Relaxed surfaces of GeAg3O4 (P-43n)

Miller indices refer to the conventional cell with roughly a = 6.0 Å. A slab's termination, or an adsorbate's site, needn't be the most stable one. Unless it was free, the lattice is the bulk crystal's, which may come from another functional.

A (100) slab (24 Ag, 8 Ge and 32 O atoms, net moment 6.3 μB), relaxed in r2SCAN with the first 22 atoms held:
64
Lattice="6.0283 0 0 0 12.0565 0 0 0 26.4565" pbc="T T F"
Ag 0 1.507 11.721
Ge 3.014 3.014 11.721
Ag 0 4.521 11.721
Ag 0 7.535 11.721
Ge 3.014 9.042 11.721
Ag 0 10.549 11.721
O 4.037 1.992 12.744
O 1.992 4.037 12.744
O 4.037 8.02 12.744
O 1.992 10.065 12.744
Ag 3.014 0 13.228
Ag 3.014 6.028 13.228
O 1.023 1.023 13.713
O 5.006 5.006 13.713
O 1.023 7.051 13.713
O 5.006 11.034 13.713
Ge 0 0 14.735
Ag 1.507 3.014 14.735
Ag 4.521 3.014 14.735
Ge 0 6.028 14.735
Ag 1.507 9.042 14.735
Ag 4.521 9.042 14.735
Ag 3.014 0 7.612
O 1.155 0.969 7.716
O 4.873 11.088 7.716
O 4.884 4.98 7.913
O 1.145 7.077 7.913
Ge 0 0 8.634
Ag 1.454 2.976 8.677
Ge 0 6.028 8.697
Ag 4.574 9.081 8.677
Ag 4.752 3.063 8.754
Ag 1.276 8.993 8.754
O 5.08 1.123 9.653
O 1.094 4.974 9.713
Ag 3.014 6.028 9.727
O 4.935 7.082 9.713
O 0.948 10.933 9.653
Ag 3.014 0 10.43
O 2.016 1.933 10.752
O 4.015 4.107 10.769
O 2.013 7.949 10.769
O 4.012 10.123 10.752
O 4.928 0.997 15.684
O 1.072 5.024 15.711
O 4.956 7.032 15.711
O 1.1 11.06 15.684
Ag 3.014 6.028 16.075
O 4.121 4.054 16.736
O 1.907 8.003 16.736
Ag 3.014 0 16.815
O 1.961 1.997 16.793
O 4.068 10.059 16.793
Ag 6.014 1.74 17.667
Ag 0.014 10.317 17.667
Ge 3.082 3.016 17.787
Ag 0.064 4.479 17.806
Ag 5.964 7.577 17.806
Ge 2.946 9.04 17.787
O 4.109 1.843 18.555
O 1.919 10.214 18.555
O 2.087 4.135 18.727
O 3.941 7.922 18.727
Ag 3.014 6.028 18.869

A (100) slab (12 Ag, 4 Ge and 16 O atoms, net moment 2.4 μB), relaxed in r2SCAN with the first 13 atoms held:
32
Lattice="6.0283 0 0 0 6.0283 0 0 0 25.972" pbc="T T F"
O 4.037 1.992 10.699
O 1.992 4.037 10.699
Ag 1.507 0 11.721
Ag 4.521 0 11.721
Ge 3.014 3.014 11.721
O 1.992 1.992 12.744
O 4.037 4.037 12.744
Ag 0 3.014 13.228
O 5.006 1.023 13.713
O 1.023 5.006 13.713
Ge 0 0 14.735
Ag 3.014 1.507 14.735
Ag 3.014 4.521 14.735
Ag 0 3.014 7.603
O 5.07 1.151 7.688
O 0.958 4.877 7.688
Ge 0 0 8.634
Ag 3.063 1.396 8.619
Ag 2.965 4.632 8.619
O 1.138 0.943 9.635
O 4.891 5.085 9.635
Ag 0 3.014 10.414
O 0.994 1.103 15.683
O 5.034 4.925 15.683
O 4.117 1.966 16.743
Ag 0 3.014 16.741
O 1.911 4.062 16.743
Ag 1.682 0.023 17.662
Ag 4.346 6.005 17.662
Ge 3.014 3.014 17.762
O 1.871 1.946 18.514
O 4.157 4.082 18.514

A (110) slab (18 Ag, 6 Ge and 24 O atoms, net moment 3.9 μB), relaxed in r2SCAN:
48
Lattice="6.0283 0 0 0 8.5252 0 0 0 27.1879" pbc="T T F"
Ag 3.436 6.001 7.843
O 1.455 4.367 7.971
O 4.106 8.284 7.996
Ag 5.973 0.82 8.435
Ag 3.186 3.387 8.578
O 5.169 2.906 9.068
O 1.958 1.398 9.193
Ge 0.23 4.313 9.213
O 5.225 5.75 9.274
Ge 3.041 0.014 9.359
O 2.052 7.076 9.59
Ag 0.012 7.42 10.418
Ag 3.117 5.477 10.679
O 4.074 0.138 10.823
O 1.003 4.185 10.83
Ag 1.242 2.113 11.399
Ag 4.275 2.221 11.397
O 1.022 0.031 12.095
O 4.09 4.227 12.226
Ag 0.057 5.403 12.442
Ag 3.032 7.591 12.622
O 5.038 7.069 13.53
Ge 6.025 0.012 13.552
O 5.043 1.471 13.612
Ge 3.011 4.275 13.636
O 2.029 5.734 13.576
O 2.024 2.807 13.658
Ag 0.018 3.328 14.566
Ag 3.072 1.14 14.746
O 1.076 8.489 14.962
O 4.037 4.294 15.093
Ag 4.256 6.376 15.789
Ag 1.261 6.484 15.791
O 1.06 4.401 16.365
O 4.018 8.448 16.358
Ag 0.103 1.215 16.509
Ag 3.026 3.158 16.77
O 5.066 2.813 17.598
Ge 0.027 4.277 17.829
O 2.211 1.487 17.914
Ge 3.244 0.051 17.975
O 4.972 5.66 17.995
O 2.155 7.169 18.12
Ag 0.172 7.649 18.61
Ag 2.959 5.083 18.753
O 4.469 0.104 19.217
O 1.092 4.021 19.192
Ag 0.422 1.739 19.345

A (210) slab (24 Ag, 8 Ge and 32 O atoms, net moment 5.5 μB), relaxed in r2SCAN with the first 29 atoms held:
64
Lattice="6.0283 0 0 0 13.4796 0 0 0 26.5796" pbc="T T F"
O 4.037 9.893 11.244
O 4.037 0.891 11.292
Ge 0 5.392 11.268
O 5.006 6.764 11.725
Ag 0 10.784 11.942
O 1.992 8.064 12.159
O 1.023 0.457 12.592
Ag 1.507 2.696 12.616
Ag 4.521 2.696 12.616
O 1.023 4.935 12.64
Ag 3.014 6.066 12.616
Ge 3.014 9.436 12.616
Ag 3.014 12.806 12.616
O 1.992 10.808 13.073
Ag 0 8.088 13.29
O 5.006 12.108 13.506
O 4.037 4.501 13.94
Ge 0 0 13.964
O 4.037 8.978 13.988
O 5.006 1.372 14.421
Ag 0 5.392 14.638
O 1.992 2.672 14.854
Ag 3.014 0.674 15.312
Ge 3.014 4.044 15.312
Ag 3.014 7.414 15.312
O 1.023 8.545 15.288
Ag 1.507 10.784 15.312
Ag 4.521 10.784 15.312
O 1.023 13.022 15.336
O 0.226 11.755 7.123
Ag 2.264 12.666 7.358
Ag 5.053 0 7.634
O 4.659 9.469 8.314
O 4.011 1.625 8.49
Ge 5.882 10.7 8.488
Ag 5.932 2.356 9.347
O 1.272 10.057 9.335
Ag 3.109 11.07 9.526
O 5.034 11.866 9.596
O 2.064 13.199 9.594
Ag 1.4 7.948 9.762
Ge 2.998 1.207 9.885
Ag 4.668 8.052 9.941
O 1.103 5.825 9.958
O 1.882 2.525 10.247
Ag 2.967 4.727 10.172
Ag 0.072 13.35 10.695
O 4.953 4.07 10.796
O 1.984 5.444 15.61
Ag 0.017 2.853 15.957
O 5.008 6.729 16.037
O 4.054 12.638 16.576
O 4.035 3.513 16.654
Ge 6 8.048 16.677
O 4.833 9.371 17.033
Ag 6.018 0.106 17.39
O 1.855 10.951 17.55
Ag 3.079 1.965 17.726
Ag 2.875 8.769 17.703
O 1.026 7.878 18.03
Ge 2.996 12.253 18.011
O 2.044 0.231 18.338
Ag 5.906 11.054 18.4
O 4.096 11.675 19.211

A (310) slab (36 Ag, 12 Ge and 48 O atoms, net moment 9.1 μB), relaxed in r2SCAN with the first 46 atoms held:
96
Lattice="6.0283 0 0 0 19.063 0 0 0 28.4248" pbc="T T F"
O 5.006 2.519 11.659
O 1.023 8.885 11.693
O 1.992 12.051 11.659
O 4.037 18.416 11.693
Ag 3.014 10.008 11.83
Ag 0 14.774 11.83
Ge 0 3.813 12.306
Ge 3.014 13.344 12.306
Ag 0 11.914 12.783
Ag 3.014 16.68 12.783
O 4.037 8.272 12.919
O 1.023 17.803 12.919
O 5.006 5.106 12.953
O 1.992 14.638 12.953
Ag 1.507 0.953 13.259
Ag 4.521 0.953 13.259
O 1.023 3.166 13.6
O 1.992 6.332 13.566
O 4.037 12.697 13.6
O 5.006 15.863 13.566
Ag 3.014 4.289 13.736
Ag 0 9.055 13.736
Ge 3.014 7.625 14.212
Ge 0 17.157 14.212
Ag 0 6.195 14.689
Ag 3.014 10.961 14.689
O 4.037 2.553 14.825
O 1.023 12.085 14.825
O 1.992 8.919 14.859
O 5.006 18.45 14.859
Ag 1.507 14.297 15.166
Ag 4.521 14.297 15.166
O 1.992 0.613 15.472
O 4.037 6.978 15.506
O 5.006 10.144 15.472
O 1.023 16.51 15.506
Ag 0 3.336 15.642
Ag 3.014 17.633 15.642
Ge 3.014 1.906 16.119
Ge 0 11.438 16.119
Ag 0 0.477 16.595
Ag 3.014 5.242 16.595
O 1.023 6.366 16.732
O 4.037 15.897 16.732
O 1.992 3.2 16.765
O 5.006 12.731 16.765
O 0.23 16.38 7.209
Ag 2.269 17.257 7.557
Ag 5.06 18.025 7.943
O 4.652 13.966 8.109
Ge 5.891 15.158 8.425
O 4.019 0.456 9.013
O 0.954 10.235 9.175
O 1.282 14.395 9.166
Ag 1.312 12.261 9.303
Ag 4.664 12.344 9.507
Ag 3.118 15.383 9.491
O 5.046 16.163 9.679
O 2.069 17.484 9.848
Ag 5.942 1.067 9.947
O 4.953 8.14 9.946
Ge 3.004 18.918 10.337
Ge 5.977 9.477 10.364
O 1.888 1.111 10.875
O 4.933 10.815 11.044
Ag 0.077 17.498 10.959
Ag 2.971 3.274 11.142
O 1.128 4.477 11.115
O 4.06 13.98 11.069
Ag 1.391 6.676 11.324
Ag 4.712 6.649 11.39
Ag 1.441 8.574 17.064
Ag 4.484 8.598 17.082
O 5.012 4.463 17.219
O 1.102 10.79 17.332
Ag 2.996 11.96 17.342
O 4.036 1.143 17.352
O 1.846 14.101 17.461
Ag 6.005 16.704 17.623
Ge 6 5.678 18.041
Ge 2.962 15.358 18.067
Ag 3.041 18.557 18.212
Ag 5.949 14.05 18.535
O 4.836 6.941 18.582
O 4.071 10.279 18.578
O 2.022 16.747 18.614
Ag 2.874 6.259 19.155
O 1.857 8.437 19.292
O 3.968 14.607 19.314
O 1.026 5.335 19.361
Ag 6.025 11.042 19.473
Ge 3 9.674 19.914
Ag 3.017 12.856 20.005
Ag 5.899 8.416 20.152
O 2.02 11.057 20.429
O 4.083 8.92 21.033
